Relaxed point defects in Te2Sb2O12Na2FH (Imm2)

Each is one defect in a periodic cell, named by the atoms that it adds and removes. Nearby atoms may have rearranged, and its site needn't be the most stable one. Unless it was free, the lattice is the bulk crystal's, which may come from another functional.

One interstitial H atom (F4H5Na8O48Sb8Te8, charge +1), loosely relaxed in r2SCAN:
81
Lattice="-7.1696 7.2586 0 -7.1696 -7.2586 0 -7.1696 0 10.117" pbc="T T T"
O -14.349 -0.002 0.716
O -7.179 -0.002 0.718
O -8.574 -5.074 1.203
O -12.941 -2.177 1.21
O -8.579 -2.182 1.188
O -5.768 -2.171 1.214
O -12.939 2.171 1.211
O -8.581 2.178 1.189
O -5.77 2.169 1.214
O -8.576 5.069 1.198
O -10.759 -3.633 1.683
O -10.76 3.629 1.685
H -14.344 -0.003 2.278
H -7.103 -0.002 2.273
Sb -8.969 -3.618 2.478
Sb -5.38 -3.635 2.478
Sb -8.968 3.616 2.477
Sb -5.377 3.631 2.48
O -7.172 -3.613 3.279
F -14.352 -0.002 3.261
F -7.006 -0.003 3.255
O -7.173 3.611 3.278
H -4.404 0.001 3.618
O -9.37 -5.027 3.819
O -12.157 -2.257 3.839
O -9.376 -2.213 3.803
O -4.951 -2.193 3.795
O -9.378 2.21 3.804
O -4.954 2.187 3.795
O -12.156 2.254 3.84
O -9.373 5.023 3.818
O -10.787 -0.002 4.273
O -3.65 -0.001 4.254
Na -14.329 -1.673 4.848
Na -14.328 1.67 4.848
Na -7.208 -1.693 4.87
Na -7.208 1.69 4.871
Te -10.758 -1.771 5.013
Te -10.759 1.765 5.018
Te -10.749 -5.336 5.07
Te -10.747 5.338 5.072
O -10.744 -3.584 5.835
O -10.745 3.582 5.831
O -12.148 -5.827 6.239
O -16.52 -1.394 6.204
O -9.345 -1.414 6.229
O -16.522 1.393 6.206
O -9.343 1.414 6.232
O -12.151 5.826 6.235
O -12.151 -1.426 6.252
O -12.154 1.425 6.256
O -14.341 -0.001 6.746
O -7.157 0 6.74
H -10.758 -3.589 7.433
H -10.76 3.589 7.431
Sb -16.118 -0.003 7.56
Sb -12.552 -0.003 7.561
Sb -8.949 -0.001 7.554
Sb -5.381 -0.002 7.561
O -17.918 -0.004 8.33
O -10.748 -0.001 8.342
F -10.754 -3.627 8.401
F -10.756 3.626 8.399
O -15.73 -1.435 8.85
O -12.938 -5.842 8.87
O -12.941 -1.424 8.867
O -8.555 -1.43 8.853
O -15.731 1.427 8.852
O -12.943 1.417 8.87
O -8.555 1.424 8.857
O -12.937 5.834 8.866
O -14.321 -3.633 9.403
O -14.323 3.626 9.402
Na -10.734 -1.94 9.937
Na -10.745 1.935 9.928
Na -17.921 -1.932 9.954
Na -17.921 1.928 9.955
Te -14.337 -5.434 10.083
Te -14.337 -1.83 10.078
Te -14.338 1.825 10.08
Te -14.337 5.43 10.079

One interstitial H atom (F4H5Na8O48Sb8Te8, charge -1), loosely relaxed in r2SCAN:
81
Lattice="-7.1696 7.2586 0 -7.1696 -7.2586 0 -7.1696 0 10.117" pbc="T T T"
O -14.33 0 0.745
O -7.21 -0.001 0.741
O -8.58 -5.08 1.226
O -12.939 -2.195 1.217
O -8.598 -2.197 1.216
O -5.792 -2.182 1.232
H -3.753 0.028 1.24
O -12.938 2.194 1.215
O -8.599 2.196 1.213
O -5.793 2.179 1.23
O -8.576 5.08 1.236
O -10.769 -3.635 1.707
O -10.768 3.633 1.71
H -14.358 -0.001 2.279
H -7.163 -0.003 2.296
Sb -8.984 -3.641 2.51
Sb -5.385 -3.625 2.511
Sb -8.983 3.634 2.51
Sb -5.384 3.618 2.511
O -7.184 -3.636 3.305
F -14.35 -0.002 3.269
F -7.175 -0.005 3.282
O -7.185 3.627 3.307
O -9.374 -5.045 3.838
O -12.157 -2.218 3.824
O -9.375 -2.219 3.825
O -12.156 2.208 3.822
O -9.377 2.21 3.823
O -4.996 2.217 3.843
O -9.375 5.032 3.847
O -4.998 -2.23 3.85
O -10.764 -0.004 4.351
O -3.602 -0.005 4.362
Na -14.35 -1.674 4.86
Na -7.186 -1.683 4.869
Na -14.35 1.667 4.861
Na -7.182 1.671 4.865
Te -10.768 -5.464 5.048
Te -10.767 -1.806 5.043
Te -10.767 1.798 5.043
Te -10.77 5.458 5.054
O -10.766 -3.631 5.81
O -10.768 3.624 5.812
O -12.172 -5.816 6.288
O -16.534 -1.448 6.288
O -12.177 -1.442 6.269
O -9.357 -1.444 6.269
O -16.53 1.441 6.284
O -12.18 1.436 6.265
O -9.355 1.439 6.268
O -12.174 5.809 6.29
O -14.356 -0.007 6.758
O -7.181 -0.005 6.759
H -10.767 -3.595 7.38
H -10.766 3.595 7.376
Sb -16.143 -0.002 7.573
Sb -12.567 -0.001 7.571
Sb -8.97 -0.002 7.569
Sb -5.395 -0.002 7.573
O -10.767 0.001 8.334
F -10.767 -3.575 8.361
O -17.939 0 8.369
F -10.764 3.583 8.359
O -12.957 -5.843 8.887
O -15.748 -1.421 8.884
O -12.971 -1.417 8.882
O -8.566 -1.413 8.887
O -15.751 1.416 8.885
O -12.979 1.418 8.872
O -8.56 1.414 8.878
O -12.958 5.839 8.889
O -14.351 -3.63 9.41
O -14.357 3.63 9.411
Na -17.937 -1.99 9.925
Na -17.935 1.996 9.918
Na -10.777 -1.806 10.049
Na -10.759 1.829 10.023
Te -14.351 -5.428 10.108
Te -14.354 -1.83 10.107
Te -14.354 1.828 10.105
Te -14.353 5.426 10.11

One interstitial Te atom (F4H4Na8O48Sb8Te9, charge +6), loosely relaxed in r2SCAN:
81
Lattice="-7.1696 7.2586 0 -7.1696 -7.2586 0 -7.1696 0 10.117" pbc="T T T"
Te -7.28 1.79 0.093
Te -7.073 -1.882 0.237
O -14.295 -0.078 0.626
O -7.32 -0.056 0.854
O -8.733 -2.311 0.953
O -8.504 -5.261 1.243
O -12.871 -2.279 1.151
O -12.81 2.011 1.163
O -5.775 2.013 1.197
O -8.554 5.124 1.16
O -8.615 2.162 1.354
O -10.733 -3.819 1.651
O -5.961 -2.132 1.737
O -10.767 3.72 1.703
Sb -8.915 -3.713 2.325
H -14.375 -0.012 2.252
H -7.24 0.045 2.419
Sb -5.392 3.47 2.391
Sb -12.535 3.413 2.455
Sb -8.947 3.748 2.456
F -14.379 0.065 3.221
O -7.159 3.685 3.213
O -7.172 -3.892 3.259
F -7.18 0.076 3.393
O -9.066 -2.025 3.49
O -12.034 -2.43 3.667
O -12.03 1.915 3.659
O -5.145 2.094 3.793
O -9.273 5.22 3.779
O -9.362 2.457 3.907
O -9.717 -4.325 4.099
O -11.768 4.31 4.212
O -3.485 0.138 4.256
O -11.047 -0.458 4.433
Te -10.463 -2.346 4.639
Na -14.174 -1.666 4.614
Na -6.922 -1.683 4.698
Na -14.42 1.671 4.808
Na -7.268 1.747 4.844
Te -10.865 2.619 4.959
Te -11.029 -5.416 5.095
Te -10.517 5.679 5.079
O -11.217 -3.563 5.904
O -9.549 1.199 6.067
O -10.258 3.928 6.133
O -12.076 5.927 6.101
O -16.316 -1.141 6.246
Te -11.032 0.005 6.227
O -12.043 1.637 6.166
O -12.348 -5.853 6.313
O -9.695 -1.458 6.284
O -16.77 1.699 6.307
O -12.489 -1.152 6.527
O -7.156 -0.156 6.642
O -14.505 0.554 6.759
Sb -16.274 0.306 7.548
H -10.965 -3.602 7.552
Sb -12.55 7.168 7.566
Sb -8.678 -0.002 7.736
H -10.344 3.811 7.718
Sb -13.403 -0.35 8.025
O -10.653 0.06 8.094
O -17.939 -0.138 8.384
F -10.83 -3.672 8.501
O -15.07 -1.211 8.629
F -10.461 3.726 8.67
O -12.974 -5.909 8.807
O -8.514 1.537 8.84
O -12.965 5.688 8.756
O -8.542 -1.525 8.857
O -13.065 1.277 8.958
O -15.91 1.427 9.065
O -12.644 -1.475 9.383
O -14.366 3.536 9.443
O -14.121 -3.64 9.595
Na -10.849 1.899 9.93
Na -10.543 -2.019 10.011
Te -14.259 -5.498 10.103
Na -18.034 -1.885 10.105
Na -17.958 1.906 10.063
Te -14.274 5.338 10.076

One interstitial Te atom (F4H4Na8O48Sb8Te9, charge +4), loosely relaxed in r2SCAN:
81
Lattice="-7.1696 7.2586 0 -7.1696 -7.2586 0 -7.1696 0 10.117" pbc="T T T"
O -14.371 -0.008 0.761
O -7.235 -0.008 0.767
O -8.56 -5.044 1.213
O -12.929 -2.165 1.203
O -8.562 -2.169 1.206
O -12.932 2.155 1.207
O -8.563 2.158 1.211
O -8.56 5.03 1.208
O -5.795 -2.116 1.271
O -5.802 2.103 1.286
H -7.993 -0.015 1.388
O -10.763 -3.661 1.714
O -10.763 3.648 1.716
H -14.334 -0.004 2.37
Sb -5.394 -3.669 2.457
Sb -8.962 -3.608 2.505
Sb -8.962 3.6 2.506
Sb -5.394 3.665 2.458
Te -4.941 0.004 2.867
O -7.156 -3.577 3.306
F -14.333 0 3.343
O -7.155 3.577 3.309
O -4.885 -1.97 3.655
F -6.629 0.001 3.703
O -4.882 1.968 3.658
O -9.368 -5.035 3.839
O -9.372 -2.203 3.827
O -9.368 2.198 3.832
O -9.372 5.034 3.83
O -12.16 -2.359 3.905
O -12.161 2.363 3.913
O -10.833 0 4.263
O -3.613 -0.001 4.316
Na -14.28 -1.662 4.904
Na -14.286 1.661 4.911
Te -10.761 -1.754 5.03
Te -10.759 1.753 5.034
Te -10.676 5.335 5.145
Te -10.675 -5.337 5.151
Na -7.288 -1.89 5.179
Na -7.29 1.889 5.188
O -10.773 -3.589 5.837
O -10.756 3.589 5.839
O -12.145 -5.833 6.211
O -16.452 -1.401 6.245
O -12.144 5.825 6.21
O -12.155 -1.432 6.27
O -9.363 -1.423 6.261
O -16.454 1.41 6.26
O -12.15 1.437 6.281
O -9.362 1.416 6.265
O -14.319 0.005 6.804
O -7.158 -0.004 6.761
H -10.808 3.61 7.449
H -10.819 -3.618 7.459
Sb -16.091 -0.003 7.604
Sb -12.53 -0.003 7.581
Sb -8.953 -0.006 7.578
Sb -5.381 -0.005 7.572
O -17.908 -0.006 8.307
F -10.799 -3.696 8.421
O -10.747 -0.009 8.377
F -10.797 3.677 8.413
O -12.936 -5.862 8.886
O -15.739 -1.448 8.885
O -12.933 -1.396 8.939
O -8.554 -1.44 8.866
O -15.74 1.433 8.894
O -8.556 1.42 8.874
O -12.937 5.846 8.88
O -12.929 1.37 8.959
O -14.271 -3.683 9.38
O -14.261 3.664 9.384
Na -10.669 -2.008 9.849
Na -10.67 1.999 9.845
Na -17.966 -1.92 9.949
Te -14.343 -1.935 10.041
Na -17.964 1.9 9.967
Te -14.34 -5.478 10.098
Te -14.345 1.918 10.05
Te -14.339 5.463 10.093

One interstitial Te atom (F4H4Na8O48Sb8Te9, charge +5, atomic moments summing to 0.8 μB), loosely relaxed in r2SCAN:
81
Lattice="-7.1696 7.2586 0 -7.1696 -7.2586 0 -7.1696 0 10.117" pbc="T T T"
Te -7.301 1.793 0.111
Te -7.081 -1.876 0.204
O -14.28 -0.065 0.651
O -8.747 -2.33 0.891
O -7.346 -0.06 0.856
O -12.817 2.04 1.148
O -8.51 -5.249 1.227
O -12.882 -2.277 1.18
O -5.812 2.013 1.24
O -8.559 5.14 1.187
O -8.65 2.165 1.354
O -10.754 -3.824 1.643
O -5.996 -2.119 1.728
O -10.781 3.737 1.699
Sb -8.927 -3.703 2.307
H -14.37 -0.005 2.251
H -7.242 0.03 2.412
Sb -12.555 3.438 2.446
Sb -5.402 3.473 2.42
Sb -8.96 3.751 2.463
O -7.19 -3.881 3.248
F -14.393 0.058 3.225
O -7.173 3.678 3.231
O -9.09 -2.022 3.424
F -7.167 0.07 3.387
O -12.101 1.941 3.646
O -12.044 -2.407 3.679
O -5.142 2.097 3.815
O -9.273 5.221 3.777
O -9.383 2.448 3.889
O -9.718 -4.339 4.08
O -11.773 4.327 4.201
O -3.5 0.124 4.258
O -10.964 -0.385 4.407
Te -10.459 -2.345 4.641
Na -14.183 -1.664 4.643
Na -6.928 -1.679 4.711
Na -14.419 1.67 4.803
Na -7.274 1.727 4.859
Te -10.898 2.611 4.94
Te -11.01 -5.426 5.108
Te -10.504 5.672 5.091
O -11.218 -3.62 5.921
O -10.254 3.932 6.114
O -12.056 5.899 6.126
O -16.271 -1.141 6.223
Te -11.029 0.02 6.209
O -9.527 1.208 6.151
O -12.08 1.626 6.185
O -12.321 -5.891 6.323
O -9.653 -1.403 6.335
O -16.726 1.66 6.291
O -12.482 -1.178 6.463
O -7.114 -0.193 6.683
O -14.449 0.572 6.779
H -10.987 -3.628 7.52
Sb -16.215 0.283 7.551
Sb -12.526 7.144 7.585
Sb -8.694 -0.022 7.712
H -10.352 3.803 7.679
Sb -13.271 -0.305 8.017
O -10.797 0.07 8.097
O -17.898 -0.169 8.373
F -10.842 -3.681 8.475
O -14.991 -1.179 8.594
F -10.472 3.72 8.635
O -12.954 -5.926 8.82
O -8.515 1.51 8.841
O -12.947 5.683 8.798
O -8.543 -1.505 8.895
O -13.072 1.316 9.002
O -15.915 1.433 9.064
O -12.623 -1.463 9.409
O -14.386 3.549 9.478
O -14.116 -3.637 9.558
Na -10.863 1.901 9.92
Na -10.532 -2.043 9.984
Na -17.973 1.906 10.045
Te -14.26 -5.493 10.09
Na -18.051 -1.91 10.102
Te -14.278 5.352 10.103

One interstitial Sb atom (F4H4Na8O48Sb9Te8, charge +5), loosely relaxed in r2SCAN:
81
Lattice="-7.1696 7.2586 0 -7.1696 -7.2586 0 -7.1696 0 10.117" pbc="T T T"
Te -7.31 -1.773 0.068
Na -3.697 1.807 0.156
Te -7.054 -5.13 0.391
O -7.445 -6.987 0.472
O -7.271 0.002 0.845
O -8.614 2.409 0.953
O -8.616 5.089 1.106
O -8.752 -2.098 1.226
O -5.827 2.14 1.247
O -8.66 -4.95 1.301
O -5.916 -2.211 1.272
O -5.895 5.011 1.329
O -12.84 2.181 1.573
O -10.847 -3.612 1.777
O -10.84 3.826 1.777
H -14.58 -0.103 2.399
Sb -9.008 3.642 2.42
H -7.163 -0.003 2.48
Sb -9.068 -3.482 2.568
Sb -5.441 3.531 2.58
Sb -5.403 -3.454 2.692
O -7.253 -3.497 3.349
F -14.438 -0.001 3.329
O -9.608 1.997 3.277
O -7.265 3.496 3.301
F -7.121 -0.013 3.445
O -9.298 5.157 3.683
O -9.383 -5.03 3.785
O -9.46 -2.055 3.831
O -12.282 -2.342 3.931
O -4.941 2.144 3.886
O -4.919 -2.09 3.971
O -12.314 2.417 4.142
O -11.159 -0.019 4.219
Te -10.691 1.74 4.747
Na -14.457 1.74 4.829
Na -14.305 -1.703 4.884
Na -7.393 -1.696 4.945
Na -7.027 1.752 4.874
Te -10.882 -1.749 5.018
O -3.882 -0.037 5.011
Te -10.673 -5.23 5.11
Te -10.537 5.222 5.069
O -9.069 1.24 5.642
O -10.28 3.428 5.623
O -10.561 -3.479 5.829
O -16.286 -1.461 6.183
O -16.421 1.487 6.235
O -12.211 -1.505 6.343
O -9.495 -1.268 6.289
O -12.017 -5.455 6.458
O -11.779 5.263 6.544
O -11.442 1.221 6.582
O -6.711 -0.111 6.703
O -14.234 0.145 6.677
Sb -11.951 7.159 6.794
Sb -9.745 0.384 7.233
H -10.588 -3.483 7.513
Sb -16.003 0.005 7.493
H -10.744 3.575 7.636
Sb -12.64 -0.166 7.697
O -17.866 0.016 8.214
O -8.54 1.354 8.342
F -10.584 -3.522 8.475
O -10.877 -0.225 8.624
Sb -7.093 0.089 8.597
F -10.687 3.43 8.573
O -8.292 -1.449 8.752
O -15.692 1.356 8.846
O -15.763 -1.391 8.858
O -13.097 -5.67 9.027
O -13.079 -1.553 8.951
O -12.911 1.266 8.969
O -12.95 5.969 9.101
O -14.114 3.42 9.179
O -14.512 -3.59 9.499
Na -17.849 1.925 9.826
Na -17.922 -1.904 9.962
Na -10.901 -1.967 10.093
Te -14.34 1.711 10.1
Te -14.318 4.998 10.075

One interstitial Sb atom (F4H4Na8O48Sb9Te8, charge +3), loosely relaxed in r2SCAN:
81
Lattice="-7.1696 7.2586 0 -7.1696 -7.2586 0 -7.1696 0 10.117" pbc="T T T"
O -14.347 -0.001 0.767
O -7.205 -0.001 0.76
O -8.548 -5.04 1.206
O -12.918 -2.18 1.195
O -8.547 -2.169 1.213
O -12.918 2.178 1.193
O -8.547 2.168 1.212
O -8.549 5.04 1.208
O -5.788 -2.148 1.256
O -5.788 2.149 1.252
H -7.923 -0.001 1.425
O -10.744 -3.64 1.707
O -10.744 3.638 1.708
H -14.323 -0.002 2.365
Sb -12.538 -3.592 2.482
Sb -8.95 -3.617 2.513
Sb -12.538 3.589 2.482
Sb -8.949 3.614 2.513
Sb -4.929 -0.004 2.695
O -7.144 -3.595 3.308
F -14.323 -0.003 3.34
O -7.143 3.59 3.308
F -6.635 -0.002 3.625
O -4.873 -2.05 3.677
O -4.873 2.044 3.675
O -9.345 -5.049 3.832
O -9.356 -2.204 3.826
O -9.356 2.198 3.824
O -9.346 5.043 3.834
O -12.148 -2.289 3.876
O -12.148 2.284 3.874
O -10.785 -0.002 4.296
O -3.623 -0.003 4.339
Na -14.296 -1.68 4.9
Na -14.296 1.674 4.901
Te -10.746 -1.769 5.037
Te -10.746 1.765 5.037
Te -10.692 -5.38 5.109
Na -7.244 -1.789 5.076
Na -7.244 1.78 5.069
Te -10.693 5.376 5.111
O -10.767 -3.608 5.805
O -10.767 3.604 5.805
O -12.144 -5.817 6.232
O -12.145 5.813 6.232
O -16.469 -1.422 6.261
O -12.142 -1.442 6.28
O -9.348 -1.434 6.27
O -16.469 1.419 6.26
O -12.143 1.44 6.28
O -9.346 1.432 6.269
O -14.318 -0.002 6.795
O -7.157 -0.002 6.761
H -10.796 -3.628 7.411
H -10.796 3.624 7.41
Sb -16.098 -0.002 7.587
Sb -12.527 -0.002 7.572
Sb -8.947 -0.001 7.573
Sb -5.373 -0.002 7.558
O -17.906 -0.002 8.32
F -10.779 -3.673 8.379
O -10.743 -0.001 8.371
F -10.78 3.67 8.379
O -12.932 -5.861 8.882
O -15.732 -1.432 8.89
O -12.928 -1.387 8.94
O -8.551 -1.418 8.881
O -15.733 1.428 8.891
O -12.93 1.383 8.939
O -8.551 1.415 8.881
O -12.932 5.857 8.882
O -14.284 -3.679 9.36
O -14.288 3.676 9.358
Na -10.668 -2.005 9.851
Na -17.959 -1.924 9.939
Na -17.958 1.922 9.94
Na -10.668 2.003 9.852
Te -14.339 -1.935 10.042
Te -14.339 1.933 10.041
Te -14.328 -5.471 10.095
Te -14.328 5.467 10.095

F in place of one H atom (F5H3Na8O48Sb8Te8, charge -2), loosely relaxed in r2SCAN:
80
Lattice="-7.1696 7.2586 0 -7.1696 -7.2586 0 -7.1696 0 10.117" pbc="T T T"
O -14.342 0.002 0.601
O -7.203 0.001 0.75
O -8.634 -5.04 1.14
O -8.637 5.041 1.137
O -12.957 -2.184 1.192
O -8.567 -2.181 1.229
O -5.781 -2.191 1.204
O -12.958 2.189 1.189
O -8.567 2.186 1.227
O -5.781 2.194 1.204
O -10.786 -3.61 1.672
O -10.786 3.613 1.672
H -7.193 -0.001 2.229
Sb -8.996 -3.644 2.477
Sb -5.394 -3.642 2.495
Sb -8.996 3.647 2.479
Sb -5.395 3.645 2.495
F -14.947 -0.027 3.196
F -7.178 -0.002 3.236
O -7.196 -3.661 3.272
O -7.196 3.659 3.273
O -9.432 -5.044 3.782
O -9.386 -2.238 3.804
O -5.019 -2.232 3.826
O -12.143 2.226 3.848
O -9.39 2.236 3.801
O -5.019 2.232 3.825
O -9.429 5.041 3.789
O -12.137 -2.229 3.852
O -3.683 0 4.31
O -10.581 -0.001 4.406
Na -14.412 1.48 4.525
Na -14.405 -1.505 4.558
Na -7.206 -1.687 4.834
Na -7.211 1.681 4.828
Te -10.781 -5.475 5.025
Te -10.781 5.476 5.026
Te -10.74 -1.82 5.069
Te -10.744 1.819 5.067
F -12.903 -0.002 5.201
O -10.705 -3.675 5.787
O -10.711 3.675 5.787
O -9.26 -1.464 6.228
O -9.264 1.469 6.228
O -12.184 -5.823 6.264
O -16.575 -1.407 6.27
O -16.572 1.405 6.266
O -12.185 5.825 6.264
O -11.91 -1.683 6.557
O -11.914 1.689 6.557
O -7.184 0.002 6.739
O -14.447 -0.005 6.903
H -10.746 -3.659 7.295
H -10.746 3.662 7.294
Sb -12.585 0.002 7.379
Sb -8.979 0.003 7.536
Sb -16.205 0 7.611
Sb -5.429 0.002 7.562
F -10.733 -3.688 8.294
O -10.782 0.003 8.31
F -10.733 3.691 8.294
O -17.99 0.002 8.399
O -12.971 -5.806 8.842
O -8.584 -1.437 8.833
O -8.584 1.439 8.833
O -12.971 5.809 8.843
O -15.816 -1.427 8.929
O -12.984 -1.374 8.862
O -15.814 1.429 8.927
O -12.985 1.374 8.862
O -14.347 -3.629 9.395
O -14.344 3.631 9.395
Na -10.795 -1.943 9.804
Na -10.791 1.949 9.808
Na -17.975 -1.967 9.915
Na -17.973 1.971 9.918
Te -14.371 -5.453 10.078
Te -14.351 -1.827 10.072
Te -14.351 1.829 10.073
Te -14.372 5.455 10.081

F in place of one H atom (F5H3Na8O48Sb8Te8, charge -1, atomic moments summing to 0.9 μB), loosely relaxed in r2SCAN:
80
Lattice="-7.1696 7.2586 0 -7.1696 -7.2586 0 -7.1696 0 10.117" pbc="T T T"
O -14.354 0 0.651
O -7.19 0 0.721
O -8.603 -5.053 1.181
O -12.935 -2.197 1.205
O -8.591 -2.179 1.199
O -5.781 -2.167 1.22
O -12.935 2.198 1.204
O -8.591 2.179 1.199
O -5.781 2.169 1.219
O -8.604 5.054 1.181
O -10.769 -3.631 1.67
O -10.769 3.631 1.672
H -7.186 0 2.263
Sb -8.985 -3.625 2.49
Sb -5.381 -3.621 2.498
Sb -8.983 3.625 2.489
Sb -5.38 3.621 2.499
O -7.185 -3.624 3.273
F -7.186 0 3.251
O -7.184 3.624 3.274
F -15.275 0 3.673
O -9.419 -4.985 3.823
O -12.116 -2.294 3.847
O -9.361 -2.195 3.805
O -5.005 -2.196 3.821
F -13.339 0 3.8
O -9.362 2.195 3.806
O -5.006 2.193 3.821
O -12.116 2.293 3.846
O -9.42 4.983 3.824
O -10.719 0 4.35
O -3.639 0 4.353
Na -7.185 -1.681 4.845
Na -14.364 -1.624 4.83
Na -14.363 1.623 4.831
Na -7.184 1.681 4.846
Te -10.77 -5.456 5.036
Te -10.752 -1.803 5.035
Te -10.752 1.801 5.037
Te -10.771 5.457 5.036
O -10.747 -3.63 5.817
O -10.748 3.631 5.817
O -12.168 -5.81 6.28
O -12.13 -1.451 6.293
O -16.538 -1.443 6.269
O -9.338 -1.44 6.26
O -16.537 1.444 6.27
O -9.337 1.442 6.262
O -12.132 1.453 6.294
O -12.168 5.811 6.279
O -7.168 0.001 6.747
O -14.339 0 6.78
H -10.752 -3.633 7.334
H -10.752 3.632 7.333
Sb -16.129 0 7.547
Sb -12.553 0 7.557
Sb -8.952 0 7.561
Sb -5.389 0 7.568
F -10.754 -3.633 8.327
F -10.754 3.632 8.326
O -17.924 0 8.353
O -10.752 0 8.357
O -12.947 -5.828 8.87
O -15.735 -1.423 8.864
O -12.944 -1.416 8.882
O -8.558 -1.438 8.851
O -15.735 1.422 8.865
O -12.945 1.414 8.884
O -8.557 1.437 8.852
O -12.947 5.827 8.869
O -14.332 -3.632 9.409
O -14.332 3.632 9.409
Na -17.941 -1.955 9.914
Na -10.736 -1.961 9.908
Na -17.939 1.954 9.914
Na -10.737 1.96 9.908
Te -14.344 -5.449 10.108
Te -14.346 -1.835 10.085
Te -14.347 1.835 10.086
Te -14.345 5.449 10.108

F in place of one Te atom (F5H4Na8O48Sb8Te7, charge +1), loosely relaxed in r2SCAN:
80
Lattice="-7.1696 7.2586 0 -7.1696 -7.2586 0 -7.1696 0 10.117" pbc="T T T"
Te -7.17 -1.731 0.009
Te -7.168 1.848 0.013
O -14.338 -0.05 0.644
O -7.167 0.003 0.818
O -8.566 -2.313 1.127
O -5.773 -2.319 1.121
O -12.918 -2.214 1.219
O -8.591 5.047 1.22
O -8.565 2.181 1.254
O -5.77 2.181 1.253
O -8.591 -5.171 1.361
O -12.906 2.08 1.366
O -10.754 -3.642 1.724
O -10.753 3.619 1.723
H -14.338 0.069 2.136
H -7.171 0.034 2.428
Sb -8.959 -3.657 2.546
Sb -12.54 -3.626 2.541
Sb -12.549 3.601 2.544
Sb -8.966 3.633 2.54
F -14.34 0.05 3.147
O -7.169 3.642 3.327
O -7.169 -3.567 3.353
F -7.173 0.018 3.396
O -12.145 -2.196 3.838
O -9.372 -2.195 3.803
O -4.964 -2.196 3.801
O -9.366 2.211 3.843
O -4.973 2.21 3.844
O -9.363 5.063 3.839
O -9.343 -5.05 3.899
O -12.164 2.209 3.899
O -10.757 0.017 4.376
O -3.58 0.018 4.374
Na -14.339 -1.594 4.77
Na -14.338 1.646 4.818
Na -7.168 -1.692 4.944
Te -10.747 -1.791 5.05
Na -7.168 1.724 4.958
Te -10.773 -5.449 5.082
Te -10.735 1.809 5.082
Te -10.762 5.471 5.051
O -10.766 -3.615 5.809
O -10.744 3.644 5.808
O -12.182 -5.822 6.296
O -16.523 -1.42 6.283
O -12.156 -1.418 6.279
O -9.335 -1.434 6.267
O -9.327 1.436 6.294
O -16.558 1.489 6.344
O -12.121 1.49 6.343
O -12.176 5.824 6.266
O -14.341 0.047 6.733
O -7.17 0.032 6.824
H -10.724 -3.626 7.413
H -10.788 3.633 7.413
Sb -16.115 0.021 7.561
Sb -12.567 0.022 7.56
Sb -8.953 -0.03 7.608
Sb -12.557 7.229 7.607
F -10.713 -3.628 8.386
O -17.901 -0.065 8.385
O -10.781 -0.066 8.379
F -10.799 3.632 8.386
O -12.653 -5.846 8.932
O -8.569 -1.496 8.86
O -15.709 -1.401 8.87
O -12.975 -1.401 8.866
O -15.726 1.385 8.934
O -12.951 1.388 8.932
O -8.852 1.418 8.92
O -12.942 5.76 8.856
O -14.349 -3.511 9.027
O -14.34 3.615 9.419
F -14.334 -4.682 9.77
Na -17.942 -1.977 9.957
Na -10.739 -1.976 9.952
Na -17.869 1.94 10.043
Na -10.801 1.939 10.041
Te -14.339 5.423 10.1

F in place of one Te atom (F5H4Na8O48Sb8Te7, charge +3, atomic moments summing to 1.7 μB), loosely relaxed in r2SCAN:
80
Lattice="-7.1696 7.2586 0 -7.1696 -7.2586 0 -7.1696 0 10.117" pbc="T T T"
Te -7.165 1.701 0.035
O -0.461 0.069 0.217
O -7.14 -0.104 0.791
O -5.799 -2.434 1.102
O -8.596 -2.308 1.094
O -8.677 4.948 1.079
O -5.848 5.039 1.11
O -8.561 2.123 1.247
O -5.75 2.143 1.218
O -7.821 -5.042 1.455
O -6.517 -5.174 1.572
O -10.693 -3.733 1.69
O -10.839 3.471 1.759
H -7.156 0.021 2.385
Sb -8.995 3.58 2.52
Sb -5.371 3.619 2.472
Sb -8.929 -3.544 2.574
Sb -12.597 3.648 2.637
O -7.176 3.644 3.246
F -7.158 0.123 3.355
O -7.192 -3.404 3.487
H -15.601 0.94 3.606
O -9.439 -2.074 3.699
O -4.919 -2.093 3.725
F -14.815 0.377 3.739
O -9.337 -5.088 3.769
O -12.185 -2.171 3.751
O -4.979 2.238 3.841
O -9.349 5.057 3.788
O -12.204 2.244 3.937
O -9.349 2.224 3.916
O -10.824 0.05 4.373
O -3.527 0.024 4.356
Na -14.335 -1.562 4.731
Na -7.205 -1.527 4.82
Na -7.178 1.844 4.94
Te -10.766 -5.448 5.048
Te -10.795 -1.769 4.966
Te -10.734 5.472 5.003
Te -10.75 1.818 5.118
Na -14.21 1.996 5.3
O -10.698 -3.613 5.713
O -10.764 3.668 5.809
O -9.31 -1.439 6.119
O -12.248 5.792 6.153
O -12.153 -5.845 6.297
O -12.105 -1.477 6.293
O -16.575 -1.436 6.307
O -16.539 1.484 6.321
O -9.391 1.433 6.425
O -12.125 1.473 6.384
O -14.278 0.003 6.721
O -7.231 0.207 6.859
H -10.717 -3.561 7.312
H -10.713 3.663 7.415
Sb -9.017 -0.174 7.547
Sb -5.442 -0.105 7.454
Sb -16.025 0.004 7.516
Sb -12.517 -0.045 7.575
F -10.745 -3.531 8.288
O -17.916 -0.275 8.326
O -10.724 -0.032 8.448
F -10.7 3.634 8.396
O -8.595 -1.77 8.619
O -15.712 -1.428 8.831
O -13.04 5.768 8.769
O -12.915 -1.479 8.863
O -18.814 0.816 8.923
O -15.753 1.313 8.938
O -12.961 1.293 8.93
F -13.269 -4.336 9.143
O -14.551 -3.674 9.191
O -14.314 3.438 9.313
O -8.293 0.765 9.441
Na -10.943 1.971 9.907
Na -17.591 2.297 9.936
Te -14.428 5.198 9.935
Na -17.929 -1.961 10.016
Na -10.849 -1.967 9.981
Te -14.336 -1.866 10.037
